Relaxed structures: P-3m1 MgBr2(0001) on R-3m YOF(0001)

7 cells of MgBr2(0001) on 7 of YOF(0001), with [5-1-40] along [41-50]; the film is strained by −1.0% and −1.0% in the plane and +1.0% along its normal. The learned potential PET-MAD placed the film on the substrate, for up to three pairs of terminations. DFT then relaxed up to 6 Å on each side of the interface, with the rest of the substrate held and the rest of the film rigid, and the same atoms of each slab alone.

The interface (42 Br, 42 F, 21 Mg, 42 O and 42 Y atoms), relaxed in r2SCAN+rVV10:
189
Lattice="-1.893 9.8364 0 -7.5721 -6.5576 0 0 0 50.4" pbc="T T F"
F -7.569 -2.182 7.167
F -3.784 -2.182 7.167
F -5.677 1.097 7.167
F -1.891 1.097 7.167
F -7.569 4.375 7.167
F -3.784 4.375 7.167
F -1.891 7.654 7.167
Y -7.572 -4.372 8.229
Y -5.679 -1.093 8.229
Y -1.893 -1.093 8.229
Y -7.572 2.186 8.229
Y -3.786 2.185 8.229
Y -5.679 5.464 8.229
Y -1.893 5.464 8.229
O -5.678 -3.279 8.8
O -7.571 0 8.8
O -3.784 0 8.8
O -9.464 3.279 8.8
O -5.678 3.279 8.8
O -1.892 3.279 8.8
O -3.784 6.558 8.8
O -7.572 -4.371 10.485
O -5.678 -1.092 10.485
O -1.893 -1.092 10.485
O -7.572 2.186 10.485
O -3.785 2.186 10.485
O -5.678 5.465 10.485
O -1.893 5.465 10.485
Y -5.68 -3.278 11.048
Y -7.573 0 11.048
Y -3.787 0 11.048
Y -0.001 0.001 11.048
Y -5.68 3.279 11.048
Y -1.894 3.279 11.048
Y -3.787 6.558 11.048
F -7.572 -2.186 12.107
F -3.786 -2.186 12.107
F -5.679 1.093 12.107
F -1.893 1.093 12.107
F -7.572 4.372 12.107
F -3.786 4.372 12.107
F -1.893 7.65 12.107
F -5.679 -3.279 13.464
F -7.572 0 13.464
F -3.786 0 13.464
F 0 0 13.464
F -5.679 3.279 13.464
F -1.893 3.279 13.464
F -3.786 6.558 13.464
Y -7.572 -2.186 14.51
Y -3.786 -2.186 14.51
Y -5.679 1.093 14.51
Y -1.893 1.093 14.51
Y -7.572 4.372 14.51
Y -3.786 4.372 14.51
Y -1.893 7.65 14.51
O -7.572 -4.372 15.066
O -5.679 -1.093 15.066
O -1.893 -1.093 15.066
O -7.572 2.186 15.066
O -3.786 2.186 15.066
O -5.679 5.465 15.066
O -1.893 5.465 15.066
O -7.572 -2.186 16.783
O -3.786 -2.186 16.783
O -5.679 1.093 16.783
O -1.893 1.093 16.783
O -7.572 4.372 16.783
O -3.786 4.372 16.783
O -1.893 7.65 16.783
Y -7.572 -4.372 17.338
Y -5.679 -1.093 17.338
Y -1.893 -1.093 17.338
Y -7.572 2.186 17.338
Y -3.786 2.186 17.338
Y -5.679 5.465 17.338
Y -1.893 5.465 17.338
F -5.679 -3.279 18.384
F -7.572 0 18.384
F -3.786 0 18.384
F 0 0 18.384
F -5.679 3.279 18.384
F -1.893 3.279 18.384
F -3.786 6.558 18.384
F -7.572 -4.371 19.752
F -5.68 -1.092 19.753
F -1.894 -1.094 19.753
F -7.574 2.185 19.753
F -3.788 2.184 19.752
F -5.681 5.465 19.753
F -1.896 5.466 19.752
Y -5.683 -3.279 20.8
Y -7.574 0.001 20.803
Y -3.787 0.002 20.8
Y -0.001 -0.001 20.802
Y -5.683 3.277 20.802
Y -1.895 3.279 20.796
Y -3.786 6.556 20.8
O -7.576 -2.183 21.362
O -3.788 -2.186 21.364
O -5.681 1.092 21.367
O -1.892 1.093 21.362
O -7.574 4.372 21.366
O -3.79 4.369 21.361
O -1.895 7.651 21.367
O -5.689 -3.276 23.047
O -3.781 0.005 23.047
O -1.896 3.278 23.041
O -3.786 6.55 23.047
O -7.576 0.001 23.055
O -0.001 0.001 23.053
O -5.683 3.275 23.053
Y -7.579 -2.187 23.611
Y -3.788 -2.186 23.602
Y -5.679 1.094 23.62
Y -1.893 1.096 23.611
Y -7.577 4.372 23.618
Y -3.787 4.367 23.61
Y -1.894 7.649 23.619
F -5.665 -1.075 24.648
F -1.883 -1.113 24.648
F -5.704 5.466 24.641
F -7.587 -4.358 24.68
F -7.577 2.187 24.687
F -3.775 2.188 24.681
F -1.901 5.447 24.678
Br -6.561 -5.63 27.542
Br -5.496 1.855 27.538
Br -1.977 3.271 27.525
Br -1.449 7.034 27.543
Br -6.039 -1.908 27.585
Br -2.547 -0.464 27.585
Br -4.933 5.628 27.595
Mg -7.656 2.179 29.045
Mg -5.223 -3.918 29.094
Mg -8.207 -1.574 29.058
Mg -4.694 -0.163 29.089
Mg -1.17 1.249 29.057
Mg -4.132 3.581 29.061
Mg -3.6 7.34 29.095
Br -7.401 -3.608 30.586
Br -3.877 -2.191 30.61
Br -6.862 0.15 30.578
Br -3.335 1.566 30.584
Br -6.299 3.883 30.578
Br -2.776 5.298 30.587
Br -2.241 9.06 30.577
Br -6.584 -5.625 33.865
Br -6.043 -1.878 33.865
Br -2.528 -0.473 33.865
Br -5.503 1.869 33.865
Br -1.987 3.275 33.865
Br -4.962 5.617 33.865
Br -1.446 7.022 33.865
Mg -5.232 -3.908 35.378
Mg -8.207 -1.566 35.378
Mg -4.691 -0.16 35.378
Mg -1.176 1.245 35.378
Mg -7.666 2.182 35.378
Mg -4.15 3.587 35.378
Mg -3.61 7.334 35.378
Br -7.396 -3.595 36.891
Br -3.88 -2.19 36.891
Br -6.855 0.152 36.891
Br -3.339 1.557 36.891
Br -6.314 3.899 36.891
Br -2.798 5.304 36.891
Br -2.257 9.052 36.891
Br -6.587 -5.63 40.198
Br -6.047 -1.883 40.198
Br -2.531 -0.477 40.198
Br -5.506 1.865 40.198
Br -1.99 3.27 40.198
Br -4.965 5.612 40.198
Br -1.449 7.017 40.198
Mg -5.237 -3.911 41.709
Mg -8.212 -1.569 41.709
Mg -4.696 -0.164 41.709
Mg -1.181 1.242 41.709
Mg -7.671 2.178 41.709
Mg -4.155 3.583 41.709
Mg -3.615 7.331 41.709
Br -7.399 -3.598 43.227
Br -3.883 -2.193 43.227
Br -6.858 0.149 43.227
Br -3.342 1.554 43.227
Br -6.317 3.896 43.227
Br -2.801 5.301 43.227
Br -2.26 9.048 43.227

The strained slab of P-3m1 MgBr2(0001) alone (42 Br and 21 Mg atoms), relaxed in r2SCAN+rVV10:
63
Lattice="-1.893 9.8364 0 -7.5721 -6.5576 0 0 0 28.8" pbc="T T F"
Br -6.594 -5.629 6.556
Br -6.053 -1.883 6.556
Br -2.539 -0.477 6.557
Br -5.514 1.866 6.557
Br -1.998 3.271 6.557
Br -4.971 5.611 6.558
Br -1.457 7.017 6.556
Mg -5.243 -3.909 8.074
Mg -8.218 -1.567 8.073
Mg -4.704 -0.161 8.073
Mg -1.187 1.244 8.072
Mg -7.678 2.18 8.073
Mg -4.161 3.584 8.079
Mg -3.621 7.333 8.074
Br -7.405 -3.6 9.585
Br -3.89 -2.192 9.585
Br -6.865 0.148 9.586
Br -3.349 1.553 9.584
Br -6.325 3.895 9.586
Br -2.808 5.301 9.586
Br -2.268 9.048 9.584
Br -6.595 -5.625 12.882
Br -6.055 -1.878 12.882
Br -2.539 -0.472 12.882
Br -5.514 1.869 12.882
Br -1.998 3.275 12.882
Br -4.973 5.617 12.882
Br -1.457 7.022 12.882
Mg -5.243 -3.908 14.395
Mg -8.218 -1.566 14.395
Mg -4.702 -0.16 14.395
Mg -1.187 1.245 14.395
Mg -7.677 2.182 14.395
Mg -4.162 3.587 14.395
Mg -3.621 7.334 14.395
Br -7.407 -3.595 15.908
Br -3.891 -2.19 15.908
Br -6.866 0.152 15.908
Br -3.35 1.557 15.908
Br -6.325 3.899 15.908
Br -2.809 5.304 15.908
Br -2.268 9.052 15.908
Br -6.599 -5.63 19.215
Br -6.058 -1.883 19.215
Br -2.542 -0.477 19.215
Br -5.517 1.865 19.215
Br -2.001 3.27 19.215
Br -4.976 5.612 19.215
Br -1.46 7.017 19.215
Mg -5.248 -3.911 20.725
Mg -8.223 -1.569 20.725
Mg -4.707 -0.164 20.725
Mg -1.192 1.242 20.725
Mg -7.682 2.178 20.725
Mg -4.167 3.583 20.725
Mg -3.626 7.331 20.725
Br -7.41 -3.598 22.244
Br -3.894 -2.193 22.244
Br -6.869 0.149 22.244
Br -3.353 1.554 22.244
Br -6.328 3.896 22.244
Br -2.812 5.301 22.244
Br -2.272 9.048 22.244
